Relaxed structures from a DFT study of In on Ga's site in free-standing monolayer GaS

They can include metastable forms and reference structures, such as a clean host or a free molecule. Learned potentials proposed many of the starting structures, and made any amorphous part.

A slab (Ga71InS72), relaxed in rev-vdW-DF2:
144
Lattice="21.6599 0 0 -10.83 18.7581 0 0 0 21" pbc="T T F"
S 0 2.12 8.097
S 7.217 2.085 8.139
S 10.829 2.085 8.136
S 14.442 2.086 8.136
S 5.415 5.207 8.138
S 9.025 5.21 8.135
S 12.635 5.211 8.135
S 16.245 5.209 8.137
S -3.61 8.338 8.133
S 0 8.337 8.137
S 3.61 8.337 8.132
S 7.221 8.336 8.136
S 10.83 8.337 8.135
S 14.439 8.337 8.136
S -5.415 11.464 8.134
S -1.805 11.464 8.136
S 1.805 11.463 8.135
S 5.415 11.463 8.132
S 9.028 11.465 8.137
S 12.633 11.465 8.138
S -3.611 14.59 8.139
S 0 14.59 8.136
S 3.61 14.59 8.137
S -8.995 17.699 8.098
S -1.805 17.716 8.134
S 1.804 17.716 8.132
S 8.996 17.699 8.097
S 3.604 2.08 8.171
S 18.057 2.081 8.169
S -1.806 5.209 8.154
S 1.806 5.209 8.155
S -7.222 14.59 8.155
S 7.222 14.59 8.153
S 10.831 14.597 8.171
S -5.416 17.717 8.156
S 5.416 17.718 8.152
Ga 0 0.001 9.088
Ga 7.227 0.003 9.233
Ga 10.83 0 9.225
Ga 14.433 0.003 9.23
Ga 5.419 3.129 9.241
Ga 9.024 3.127 9.229
Ga 12.635 3.127 9.227
Ga 16.241 3.129 9.238
Ga 0 6.258 9.238
Ga 3.616 6.257 9.232
Ga 7.221 6.252 9.228
Ga 10.83 6.253 9.227
Ga 14.439 6.252 9.227
Ga 18.044 6.257 9.231
Ga -5.415 9.38 9.225
Ga -1.806 9.379 9.227
Ga 1.806 9.379 9.227
Ga 5.415 9.379 9.225
Ga 9.026 9.379 9.228
Ga 12.634 9.379 9.228
Ga -3.61 12.505 9.229
Ga 0 12.505 9.227
Ga 3.611 12.505 9.227
Ga 7.22 12.498 9.231
Ga 10.83 12.501 9.24
Ga 14.441 12.499 9.233
Ga -5.411 15.629 9.24
Ga -1.805 15.633 9.229
Ga 1.805 15.633 9.227
Ga 5.411 15.63 9.237
Ga -1.794 3.127 9.253
Ga 1.795 3.127 9.253
Ga -9.019 15.641 9.254
Ga 9.02 15.641 9.251
Ga -7.225 18.749 9.254
Ga 7.225 18.749 9.25
In 0.001 0 11.691
Ga 7.238 0.002 11.691
Ga 10.83 0 11.686
Ga 14.422 0.003 11.688
Ga 5.418 3.128 11.699
Ga 9.025 3.128 11.69
Ga 12.634 3.128 11.688
Ga 16.241 3.129 11.696
Ga -1.794 3.151 11.722
Ga 1.794 3.151 11.721
Ga 0 6.267 11.698
Ga 3.622 6.267 11.69
Ga 7.222 6.252 11.689
Ga 10.83 6.253 11.687
Ga 14.438 6.252 11.688
Ga 18.039 6.267 11.689
Ga -5.415 9.379 11.686
Ga -1.806 9.382 11.688
Ga 1.807 9.382 11.688
Ga 5.415 9.379 11.685
Ga 9.026 9.378 11.689
Ga 12.634 9.378 11.689
Ga -3.608 12.503 11.689
Ga 0 12.505 11.686
Ga 3.609 12.503 11.687
Ga 7.213 12.488 11.689
Ga 10.83 12.502 11.699
Ga 14.447 12.488 11.691
Ga -8.998 15.629 11.722
Ga -5.403 15.625 11.7
Ga -1.802 15.632 11.689
Ga 1.802 15.632 11.688
Ga 5.403 15.625 11.697
Ga 8.999 15.629 11.72
Ga -7.204 18.736 11.723
Ga 7.203 18.736 11.719
S 3.61 2.085 12.784
S 7.225 2.085 12.787
S 10.83 2.084 12.778
S 14.435 2.085 12.784
S 18.049 2.084 12.781
S -1.819 5.244 12.786
S 1.82 5.243 12.787
S 5.419 5.215 12.787
S 9.027 5.212 12.781
S 12.633 5.211 12.78
S 16.241 5.215 12.785
S -3.613 8.346 12.783
S 0.001 8.35 12.785
S 3.614 8.346 12.783
S 7.22 8.337 12.778
S 10.83 8.335 12.78
S 14.44 8.337 12.778
S -5.409 11.455 12.784
S -1.803 11.464 12.78
S 1.804 11.464 12.779
S 5.409 11.456 12.783
S 9.023 11.459 12.786
S 12.637 11.458 12.787
S -7.199 14.56 12.789
S -3.599 14.583 12.787
S 0.001 14.588 12.78
S 3.6 14.583 12.784
S 7.199 14.561 12.785
S 10.83 14.589 12.783
S -5.379 17.712 12.789
S -1.795 17.714 12.784
S 1.796 17.715 12.782
S 5.379 17.712 12.786
S 0.001 2.217 12.903
S -8.91 17.649 12.903
S 8.91 17.65 12.9

A slab (Ga71InS72, charge -1, net moment 1 μB), relaxed in rev-vdW-DF2:
144
Lattice="21.6599 0 0 -10.83 18.7581 0 0 0 21" pbc="T T F"
S 0 2.12 8.095
S 7.217 2.085 8.133
S 10.83 2.084 8.133
S 14.443 2.085 8.133
S -1.806 5.208 8.149
S 1.806 5.208 8.149
S 5.415 5.206 8.133
S 9.025 5.21 8.128
S 12.635 5.21 8.128
S 16.245 5.206 8.133
S -3.61 8.337 8.127
S 0 8.335 8.135
S 3.61 8.337 8.127
S 7.221 8.335 8.133
S 10.83 8.336 8.128
S 14.439 8.335 8.133
S -5.414 11.462 8.127
S -1.805 11.462 8.13
S 1.805 11.462 8.13
S 5.414 11.462 8.127
S 9.028 11.464 8.133
S 12.632 11.464 8.133
S -7.221 14.588 8.149
S -3.611 14.589 8.135
S 0 14.589 8.131
S 3.611 14.589 8.135
S 7.221 14.588 8.148
S -8.992 17.696 8.094
S -5.415 17.716 8.149
S -1.804 17.714 8.127
S 1.804 17.714 8.127
S 5.415 17.717 8.149
S 8.993 17.696 8.094
S 3.602 2.079 8.172
S 18.058 2.079 8.172
S 10.83 14.597 8.172
Ga 0 -0.001 9.084
Ga 7.227 0.002 9.225
Ga 14.433 0.002 9.225
Ga 5.42 3.128 9.238
Ga 9.023 3.127 9.224
Ga 12.637 3.127 9.224
Ga 16.24 3.128 9.238
Ga 7.221 6.249 9.224
Ga 14.439 6.249 9.224
Ga 0 6.254 9.235
Ga 3.616 6.256 9.225
Ga 10.83 6.252 9.219
Ga 18.045 6.256 9.225
Ga -5.413 9.379 9.221
Ga -1.807 9.378 9.224
Ga 1.807 9.378 9.224
Ga 5.414 9.379 9.221
Ga 9.027 9.378 9.224
Ga 12.633 9.378 9.224
Ga -3.611 12.503 9.224
Ga 0 12.504 9.221
Ga 3.611 12.503 9.224
Ga 7.219 12.497 9.225
Ga 10.83 12.499 9.239
Ga 14.441 12.497 9.225
Ga -5.412 15.629 9.235
Ga -1.804 15.632 9.224
Ga 1.804 15.632 9.224
Ga 5.412 15.629 9.235
Ga 0 18.755 9.22
Ga -1.792 3.127 9.252
Ga 1.792 3.127 9.252
Ga -9.016 15.64 9.251
Ga 9.016 15.64 9.251
Ga -7.224 18.745 9.252
Ga 7.224 18.745 9.252
In 0 0.001 11.691
Ga 7.239 0.002 11.686
Ga 10.83 0 11.683
Ga 14.421 0.002 11.685
Ga -1.795 3.149 11.723
Ga 1.796 3.149 11.724
Ga 5.418 3.127 11.7
Ga 9.026 3.126 11.687
Ga 12.634 3.126 11.687
Ga 16.242 3.127 11.699
Ga 0 6.266 11.697
Ga 3.622 6.267 11.686
Ga 7.221 6.252 11.687
Ga 10.83 6.252 11.682
Ga 14.439 6.252 11.687
Ga 18.038 6.267 11.686
Ga -5.416 9.378 11.683
Ga -1.806 9.381 11.687
Ga 1.806 9.381 11.687
Ga 5.416 9.378 11.683
Ga 9.025 9.377 11.687
Ga 12.635 9.377 11.687
Ga -3.608 12.502 11.687
Ga 0 12.504 11.683
Ga 3.608 12.502 11.687
Ga 7.213 12.487 11.685
Ga 10.83 12.501 11.7
Ga 14.447 12.487 11.686
Ga -9 15.628 11.723
Ga -5.402 15.623 11.697
Ga -1.802 15.63 11.687
Ga 1.802 15.63 11.687
Ga 5.402 15.623 11.697
Ga 9 15.628 11.723
Ga -7.204 18.737 11.723
Ga 7.204 18.737 11.723
S 3.612 2.084 12.787
S 7.226 2.084 12.785
S 10.83 2.083 12.778
S 14.434 2.084 12.785
S 18.048 2.084 12.787
S -1.82 5.244 12.786
S 1.82 5.244 12.786
S 5.419 5.215 12.785
S 9.027 5.211 12.777
S 12.633 5.211 12.777
S 16.241 5.215 12.785
S -3.614 8.346 12.781
S 0 8.349 12.785
S 3.614 8.346 12.781
S 7.22 8.336 12.778
S 10.83 8.334 12.777
S 14.44 8.336 12.778
S -5.409 11.454 12.781
S -1.803 11.463 12.778
S 1.803 11.463 12.778
S 5.409 11.454 12.781
S 9.023 11.457 12.785
S 12.637 11.457 12.785
S -7.198 14.559 12.785
S -3.599 14.582 12.785
S 0 14.587 12.778
S 3.599 14.582 12.785
S 7.198 14.559 12.785
S 10.83 14.587 12.787
S -5.378 17.711 12.785
S -1.795 17.714 12.781
S 1.795 17.714 12.781
S 5.378 17.711 12.785
S 0 2.218 12.906
S -8.909 17.648 12.904
S 8.909 17.648 12.904

A slab (Ga71InS72, charge -2), relaxed in rev-vdW-DF2:
144
Lattice="21.6599 0 0 -10.83 18.7581 0 0 0 21" pbc="T T F"
S -0.001 2.452 7.732
S 3.609 2.053 8.24
S 7.221 2.086 8.21
S 10.83 2.086 8.223
S 14.439 2.086 8.211
S 18.051 2.053 8.241
S 5.424 5.222 8.206
S 9.029 5.222 8.23
S 12.63 5.222 8.23
S 16.236 5.222 8.207
S -1.839 5.285 8.17
S 1.839 5.284 8.17
S -3.628 8.373 8.22
S 0 8.381 8.196
S 3.628 8.373 8.22
S -1.812 11.481 8.239
S 1.812 11.481 8.239
S 0 14.593 8.242
S -8.998 17.695 8.208
S -1.802 17.708 8.219
S 1.803 17.708 8.219
S 9.001 17.698 8.211
S 7.23 8.358 8.255
S 10.83 8.36 8.262
S 14.43 8.359 8.255
S -5.429 11.481 8.262
S 5.429 11.481 8.263
S 9.04 11.495 8.301
S 12.62 11.495 8.302
S -7.242 14.605 8.32
S -3.619 14.593 8.26
S 3.619 14.594 8.26
S 7.243 14.606 8.32
S -5.418 17.709 8.287
S 5.42 17.71 8.288
S 10.83 14.646 8.423
Ga 0.004 0.342 9.173
Ga -1.705 3.126 9.171
Ga 1.705 3.126 9.171
Ga 7.223 0.002 9.319
Ga 14.437 0.002 9.319
Ga 5.397 3.125 9.296
Ga 9.016 3.126 9.308
Ga 12.644 3.126 9.308
Ga 16.263 3.126 9.297
Ga -3.615 6.276 9.297
Ga 0 6.27 9.252
Ga 3.614 6.275 9.297
Ga 7.213 6.257 9.319
Ga 10.83 6.264 9.329
Ga 14.446 6.257 9.319
Ga -5.415 9.398 9.339
Ga -1.808 9.387 9.311
Ga 1.808 9.387 9.31
Ga 5.415 9.398 9.339
Ga -3.618 12.513 9.346
Ga 0 12.51 9.329
Ga 3.618 12.514 9.346
Ga -1.81 15.634 9.331
Ga 1.811 15.635 9.331
Ga 0 18.75 9.309
Ga 9.027 9.406 9.362
Ga 12.632 9.406 9.362
Ga -7.222 12.538 9.384
Ga 7.222 12.539 9.384
Ga 10.83 12.545 9.434
Ga -5.433 15.627 9.377
Ga 5.434 15.627 9.377
Ga -7.279 18.724 9.375
Ga 7.281 18.725 9.377
Ga -9.048 15.761 9.492
Ga 9.049 15.762 9.494
Ga -1.696 3.021 11.66
Ga 1.695 3.021 11.659
Ga 5.399 3.116 11.75
Ga 0 6.224 11.711
Ga 3.596 6.222 11.75
Ga 18.064 6.223 11.75
In 10.829 18.211 11.716
Ga 9.016 3.123 11.768
Ga 12.644 3.124 11.768
Ga 16.261 3.116 11.75
Ga 7.207 6.245 11.778
Ga 14.453 6.246 11.778
Ga 10.83 6.255 11.787
Ga -5.395 9.361 11.796
Ga -1.799 9.356 11.771
Ga 1.799 9.356 11.771
Ga 5.395 9.361 11.796
Ga 9.021 9.39 11.821
Ga 12.638 9.39 11.821
Ga -7.196 12.498 11.841
Ga -3.603 12.493 11.807
Ga 0 12.491 11.788
Ga 3.603 12.493 11.807
Ga 7.196 12.498 11.841
Ga -5.407 15.615 11.839
Ga -1.8 15.627 11.791
Ga 1.801 15.627 11.792
Ga 5.407 15.615 11.839
Ga 0 18.748 11.767
Ga -3.578 18.75 11.772
Ga 3.578 18.75 11.772
Ga 10.83 12.531 11.889
Ga -7.229 18.692 11.86
Ga 7.229 18.692 11.862
Ga -8.991 15.713 11.957
Ga 8.991 15.714 11.958
S 0 2.002 12.84
S 3.578 2.103 12.79
S 18.081 2.104 12.791
S -1.79 5.153 12.77
S 1.789 5.153 12.77
S 0 8.302 12.845
S 7.217 2.088 12.857
S 10.83 2.084 12.85
S 14.442 2.088 12.857
S 5.408 5.199 12.858
S 9.022 5.206 12.866
S 12.638 5.207 12.866
S 16.252 5.199 12.858
S -3.591 8.303 12.868
S 3.591 8.303 12.868
S 7.209 8.322 12.884
S 10.83 8.327 12.898
S 14.451 8.322 12.884
S -5.382 11.424 12.909
S -1.794 11.436 12.878
S 1.794 11.436 12.878
S 5.382 11.424 12.909
S 9.009 11.45 12.941
S 12.651 11.45 12.941
S -3.575 14.571 12.903
S 0 14.576 12.879
S 3.575 14.571 12.903
S -5.329 17.718 12.888
S -1.779 17.714 12.879
S 1.779 17.714 12.879
S 5.328 17.718 12.889
S -7.149 14.526 12.969
S 7.149 14.526 12.969
S 10.83 14.598 12.98
S -8.707 17.624 13.265
S 8.706 17.623 13.268
